Relaxed structures from a DFT study of cyclo[C(C(C)(CH))CCC(CH3)(O)CHCH] adsorbed on Ru(10-11)

They can include metastable forms and reference structures, such as a clean host or a free molecule. Learned potentials proposed many of the starting structures, and made any amorphous part.

A slab (C10H6ORu96), relaxed in rev-vdW-DF2 with the first 48 atoms held:
113
Lattice="12.7002 0 0 -2.2867 12.4927 0 0 0 25" pbc="T T F"
Ru -0.196 1.928 6
Ru 6.154 1.928 6
Ru 1.54 4.01 6
Ru 7.89 4.01 6
Ru 3.275 6.092 6
Ru 9.625 6.092 6
Ru -1.339 8.174 6
Ru 5.011 8.174 6
Ru 0.396 10.256 6
Ru 6.746 10.256 6
Ru 2.132 12.338 6
Ru 8.482 12.338 6
Ru 2.401 1.528 6.343
Ru 8.751 1.528 6.343
Ru 4.136 3.61 6.343
Ru 10.486 3.61 6.343
Ru -0.478 5.692 6.343
Ru 5.872 5.692 6.343
Ru 1.257 7.774 6.343
Ru 7.607 7.774 6.343
Ru 2.993 9.856 6.343
Ru 9.343 9.856 6.343
Ru -1.622 11.938 6.343
Ru 4.728 11.938 6.343
Ru 4.419 1.61 8.058
Ru 10.769 1.61 8.058
Ru -0.196 3.692 8.058
Ru 6.154 3.692 8.058
Ru 1.54 5.774 8.058
Ru 7.89 5.774 8.058
Ru 3.275 7.856 8.058
Ru 9.625 7.856 8.058
Ru -1.339 9.939 8.058
Ru 5.011 9.939 8.058
Ru 0.396 12.021 8.058
Ru 6.746 12.021 8.058
Ru 0.665 1.21 8.401
Ru 7.015 1.21 8.401
Ru 2.401 3.292 8.401
Ru 8.751 3.292 8.401
Ru 4.136 5.374 8.401
Ru 10.486 5.374 8.401
Ru -0.478 7.456 8.401
Ru 5.872 7.456 8.401
Ru 1.257 9.539 8.401
Ru 7.607 9.539 8.401
Ru 2.993 11.621 8.401
Ru 9.343 11.621 8.401
Ru 2.664 1.315 10.121
Ru 9.031 1.294 10.143
Ru 3.294 9.589 10.108
Ru 9.598 9.63 10.144
Ru -1.377 11.726 10.131
Ru 4.407 3.379 10.151
Ru 10.756 3.39 10.152
Ru -0.194 5.463 10.155
Ru 6.148 5.453 10.159
Ru 1.548 7.512 10.15
Ru 7.873 7.557 10.162
Ru 5.045 11.729 10.157
Ru 1.218 11.322 10.429
Ru 5.258 0.909 10.47
Ru 11.613 0.907 10.49
Ru 0.661 2.991 10.481
Ru 6.999 2.977 10.491
Ru 2.389 5.056 10.482
Ru 8.747 5.075 10.489
Ru 4.131 7.133 10.452
Ru 10.484 7.158 10.499
Ru -0.506 9.219 10.459
Ru 5.873 9.241 10.498
Ru 7.607 11.319 10.479
Ru 3.306 11.376 11.979
Ru 0.965 0.982 12.142
Ru 2.745 2.989 12.133
Ru 9.063 3.055 12.134
Ru 6.154 7.209 12.146
Ru 1.532 9.333 12.078
Ru 9.625 11.381 12.145
Ru 7.313 0.995 12.169
Ru 4.461 5.079 12.151
Ru 10.799 5.122 12.152
Ru 7.892 9.32 12.163
Ru -0.135 7.186 12.27
Ru 9.89 0.58 12.432
Ru 11.614 2.663 12.424
Ru 0.663 4.685 12.434
Ru 7.026 4.767 12.436
Ru 8.737 6.833 12.423
Ru 2.458 6.799 12.502
Ru 4.155 8.879 12.467
Ru 10.466 8.879 12.498
Ru -0.518 11.011 12.47
Ru 3.527 0.499 12.569
Ru 5.309 2.623 12.571
Ru 5.805 11.018 12.568
C -0.313 9.113 13.319
O 6.355 1.292 13.945
C 3.273 10.113 13.865
C 4.057 11.31 13.896
C 1.223 7.435 13.998
C 0.942 8.896 14.056
C 1.83 10.089 14.157
C 1.21 11.428 14.378
C 4.312 0.124 14.527
C 5.844 0.079 14.615
H 1.111 6.814 14.899
H 0.248 11.426 14.91
H 3.879 0.916 15.156
C 6.339 0.157 16.056
H 7.438 0.158 16.069
H 5.973 1.078 16.533
H 3.691 11.779 16.625

A slab (C10H6ORu96), relaxed in rev-vdW-DF2 with the first 48 atoms held:
113
Lattice="12.7002 0 0 -2.2867 12.4927 0 0 0 25" pbc="T T F"
Ru -0.196 1.928 6
Ru 6.154 1.928 6
Ru 1.54 4.01 6
Ru 7.89 4.01 6
Ru 3.275 6.092 6
Ru 9.625 6.092 6
Ru -1.339 8.174 6
Ru 5.011 8.174 6
Ru 0.396 10.256 6
Ru 6.746 10.256 6
Ru 2.132 12.338 6
Ru 8.482 12.338 6
Ru 2.401 1.528 6.343
Ru 8.751 1.528 6.343
Ru 4.136 3.61 6.343
Ru 10.486 3.61 6.343
Ru -0.478 5.692 6.343
Ru 5.872 5.692 6.343
Ru 1.257 7.774 6.343
Ru 7.607 7.774 6.343
Ru 2.993 9.856 6.343
Ru 9.343 9.856 6.343
Ru -1.622 11.938 6.343
Ru 4.728 11.938 6.343
Ru 4.419 1.61 8.058
Ru 10.769 1.61 8.058
Ru -0.196 3.692 8.058
Ru 6.154 3.692 8.058
Ru 1.54 5.774 8.058
Ru 7.89 5.774 8.058
Ru 3.275 7.856 8.058
Ru 9.625 7.856 8.058
Ru -1.339 9.939 8.058
Ru 5.011 9.939 8.058
Ru 0.396 12.021 8.058
Ru 6.746 12.021 8.058
Ru 0.665 1.21 8.401
Ru 7.015 1.21 8.401
Ru 2.401 3.292 8.401
Ru 8.751 3.292 8.401
Ru 4.136 5.374 8.401
Ru 10.486 5.374 8.401
Ru -0.478 7.456 8.401
Ru 5.872 7.456 8.401
Ru 1.257 9.539 8.401
Ru 7.607 9.539 8.401
Ru 2.993 11.621 8.401
Ru 9.343 11.621 8.401
Ru 2.708 1.312 10.129
Ru 9.007 1.313 10.136
Ru 10.737 3.388 10.121
Ru 7.87 7.533 10.145
Ru 9.643 9.606 10.138
Ru -1.335 11.658 10.142
Ru 4.996 11.725 10.14
Ru 4.409 3.381 10.157
Ru -0.211 5.48 10.154
Ru 6.143 5.465 10.156
Ru 1.527 7.555 10.154
Ru 3.25 9.642 10.158
Ru 11.579 0.885 10.44
Ru 0.661 3.019 10.449
Ru 5.278 0.905 10.494
Ru 7.004 2.986 10.492
Ru 2.399 5.041 10.503
Ru 8.749 5.062 10.492
Ru 4.115 7.153 10.486
Ru 10.464 7.156 10.478
Ru -0.477 9.236 10.471
Ru 5.845 9.227 10.475
Ru 1.247 11.338 10.499
Ru 7.597 11.309 10.473
Ru 0.897 0.984 11.937
Ru 7.346 0.965 12.144
Ru 4.442 5.13 12.149
Ru 10.812 5.096 12.147
Ru -0.187 7.23 12.145
Ru 6.15 7.188 12.139
Ru 9.665 11.36 12.131
Ru 2.678 3.035 12.197
Ru 9.11 3.011 12.158
Ru 7.89 9.229 12.152
Ru 1.533 9.318 12.17
Ru 3.27 11.393 12.152
Ru 5.314 2.682 12.424
Ru 7.014 4.74 12.423
Ru 0.668 4.792 12.424
Ru 2.39 6.848 12.43
Ru 8.725 6.758 12.421
Ru 4.111 8.925 12.418
Ru 3.546 0.607 12.468
Ru 10.475 8.817 12.499
Ru 5.834 10.943 12.495
Ru 10.015 0.543 12.63
Ru 11.71 2.704 12.572
Ru -0.442 11.03 12.624
C 7.591 11.127 13.413
C 11.829 0.36 13.794
C 0.154 1.352 13.788
C 8.977 9.084 13.938
O 2.618 1.788 13.955
C 8.763 10.55 14.057
C 9.822 11.515 14.291
C 1.443 1.171 14.614
C -1.504 11.159 14.649
C -0.504 12.161 14.653
H 8.767 8.415 14.784
H -1.329 10.206 15.154
H 0.427 11.948 15.188
H 1.197 2.863 15.919
C 1.355 1.778 16.008
H 0.505 1.345 16.558
H 2.282 1.595 16.569

A slab (C10H6ORu96), relaxed in rev-vdW-DF2 with the first 48 atoms held:
113
Lattice="12.7002 0 0 -2.2867 12.4927 0 0 0 25" pbc="T T F"
Ru -0.196 1.928 6
Ru 6.154 1.928 6
Ru 1.54 4.01 6
Ru 7.89 4.01 6
Ru 3.275 6.092 6
Ru 9.625 6.092 6
Ru -1.339 8.174 6
Ru 5.011 8.174 6
Ru 0.396 10.256 6
Ru 6.746 10.256 6
Ru 2.132 12.338 6
Ru 8.482 12.338 6
Ru 2.401 1.528 6.343
Ru 8.751 1.528 6.343
Ru 4.136 3.61 6.343
Ru 10.486 3.61 6.343
Ru -0.478 5.692 6.343
Ru 5.872 5.692 6.343
Ru 1.257 7.774 6.343
Ru 7.607 7.774 6.343
Ru 2.993 9.856 6.343
Ru 9.343 9.856 6.343
Ru -1.622 11.938 6.343
Ru 4.728 11.938 6.343
Ru 4.419 1.61 8.058
Ru 10.769 1.61 8.058
Ru -0.196 3.692 8.058
Ru 6.154 3.692 8.058
Ru 1.54 5.774 8.058
Ru 7.89 5.774 8.058
Ru 3.275 7.856 8.058
Ru 9.625 7.856 8.058
Ru -1.339 9.939 8.058
Ru 5.011 9.939 8.058
Ru 0.396 12.021 8.058
Ru 6.746 12.021 8.058
Ru 0.665 1.21 8.401
Ru 7.015 1.21 8.401
Ru 2.401 3.292 8.401
Ru 8.751 3.292 8.401
Ru 4.136 5.374 8.401
Ru 10.486 5.374 8.401
Ru -0.478 7.456 8.401
Ru 5.872 7.456 8.401
Ru 1.257 9.539 8.401
Ru 7.607 9.539 8.401
Ru 2.993 11.621 8.401
Ru 9.343 11.621 8.401
Ru 2.65 1.31 10.13
Ru 4.408 3.394 10.124
Ru 10.768 3.375 10.141
Ru 1.548 7.524 10.135
Ru 3.282 9.595 10.144
Ru 5.025 11.673 10.118
Ru 9.062 1.311 10.154
Ru -0.207 5.463 10.15
Ru 6.145 5.467 10.151
Ru 7.878 7.544 10.164
Ru 9.607 9.641 10.166
Ru -1.347 11.706 10.169
Ru 5.23 0.917 10.425
Ru 11.624 0.897 10.474
Ru 0.648 2.979 10.483
Ru 7.001 3.003 10.459
Ru 2.398 5.054 10.479
Ru 8.737 5.067 10.483
Ru 4.123 7.132 10.479
Ru 10.482 7.16 10.486
Ru -0.486 9.239 10.5
Ru 5.849 9.217 10.483
Ru 1.228 11.313 10.486
Ru 7.608 11.319 10.504
Ru 7.315 0.981 11.98
Ru 0.953 0.966 12.134
Ru 2.728 3.038 12.136
Ru 9.058 3.076 12.147
Ru 4.486 5.071 12.133
Ru 10.797 5.126 12.128
Ru -0.161 7.196 12.136
Ru 3.283 11.418 12.082
Ru 6.196 7.159 12.155
Ru 1.552 9.207 12.178
Ru 7.889 9.298 12.158
Ru 9.653 11.392 12.159
Ru 11.629 2.653 12.428
Ru 0.652 4.727 12.422
Ru 2.396 6.74 12.428
Ru 8.767 6.852 12.432
Ru 10.475 8.91 12.432
Ru 3.519 0.623 12.509
Ru 4.173 8.878 12.508
Ru 5.877 10.989 12.486
Ru 9.82 0.604 12.567
Ru 5.29 2.616 12.595
Ru 7.061 4.716 12.571
Ru -0.435 10.935 12.561
C 2.827 9.957 13.546
C 8.074 0.934 13.891
O 8.18 3.417 13.942
C 1.013 11.621 13.949
C 4.936 12.267 13.854
C 2.479 11.251 14.077
C 3.488 12.342 14.164
C 5.255 1.217 14.437
C 7.649 2.222 14.617
C 6.128 2.351 14.563
H 0.487 11.907 14.879
H 4.311 1.264 14.99
H 5.754 3.177 15.183
H 9.28 2.224 16.03
C 8.182 2.273 16.046
H 7.872 3.21 16.532
H 7.797 1.42 16.624
